Relaxed structures: CsVSe2

In CsVSe2, every Se atom was replaced by S or Te. Each began in the structure of CsVSe2, and the atoms and the lattice relaxed within its symmetry.

CsVS2 (C2/c), spin-polarized, relaxed in r2SCAN:
{"group": "C2/c", "cell": {"a": 7.598, "b": 12.384, "c": 5.847, "beta": 112.14}, "sites": [["Cs", "4e", 0, 0.1485, 0.75], ["S", "8f", 0.1819, 0.4026, 0.5959], ["V", "4e", 0, 0.4973, 0.25]]}

CsVTe2 (C2/c), spin-polarized, relaxed in PBEsol:
{"group": "C2/c", "cell": {"a": 7.961, "b": 13.353, "c": 6.069, "beta": 112.34}, "sites": [["Cs", "4e", 0, 0.1444, 0.75], ["Te", "8f", 0.1957, 0.3908, 0.5967], ["V", "4e", 0, 0.4998, 0.75]]}

CsVS2 (C2/c), held on the lattice of CsVSe2, spin-polarized, relaxed in r2SCAN:
{"group": "C2/c", "cell": {"a": 7.795, "b": 12.892, "c": 6.043, "beta": 112.81}, "sites": [["Cs", "4e", 0, 0.1477, 0.75], ["S", "8f", 0.1761, 0.4078, 0.5951], ["V", "4e", 0, 0.4964, 0.25]]}

CsVS2 (C2/c), held on the lattice of CsVSe2, spin-polarized, relaxed in PBEsol:
{"group": "C2/c", "cell": {"a": 7.561, "b": 12.644, "c": 5.725, "beta": 111.84}, "sites": [["Cs", "4e", 0, 0.1495, 0.75], ["S", "8f", 0.1762, 0.4056, 0.59], ["V", "4e", 0, 0.4985, 0.25]]}
